Relaxed structures from a DFT study of gaseous GeCl(OH); name: chloro(hydroxo)germanium

They can include metastable forms and fragments. An ion may have rearranged or come apart. Learned potentials proposed many of the starting structures.

The neutral form of GeCl(OH) (1 Cl, 1 Ge, 1 H and 1 O atoms, singlet), relaxed in ωB97X-D3(BJ):
4
pbc="F F F"
Ge -0.848 -0.821 0.137
Cl 0.515 -0.835 -1.596
O -0.203 0.613 0.952
H 0.536 1.042 0.507

The cation of GeCl(OH) (1 Cl, 1 Ge, 1 H and 1 O atoms, charge +1, doublet), relaxed in ωB97X-D3(BJ):
4
pbc="F F F"
Ge 0.5 -0.244 -0.59
Cl 0.614 1.585 -1.542
O -0.497 -0.264 0.807
H -0.617 -1.077 1.325

The anion of GeCl(OH) (1 Cl, 1 Ge, 1 H and 1 O atoms, charge -1, doublet), relaxed in ωB97X-D3(BJ):
4
pbc="F F F"
Ge -1.202 -0.097 -0.406
Cl 0.73 -1.037 -1.415
O -0.227 0.673 0.983
H 0.7 0.462 0.839
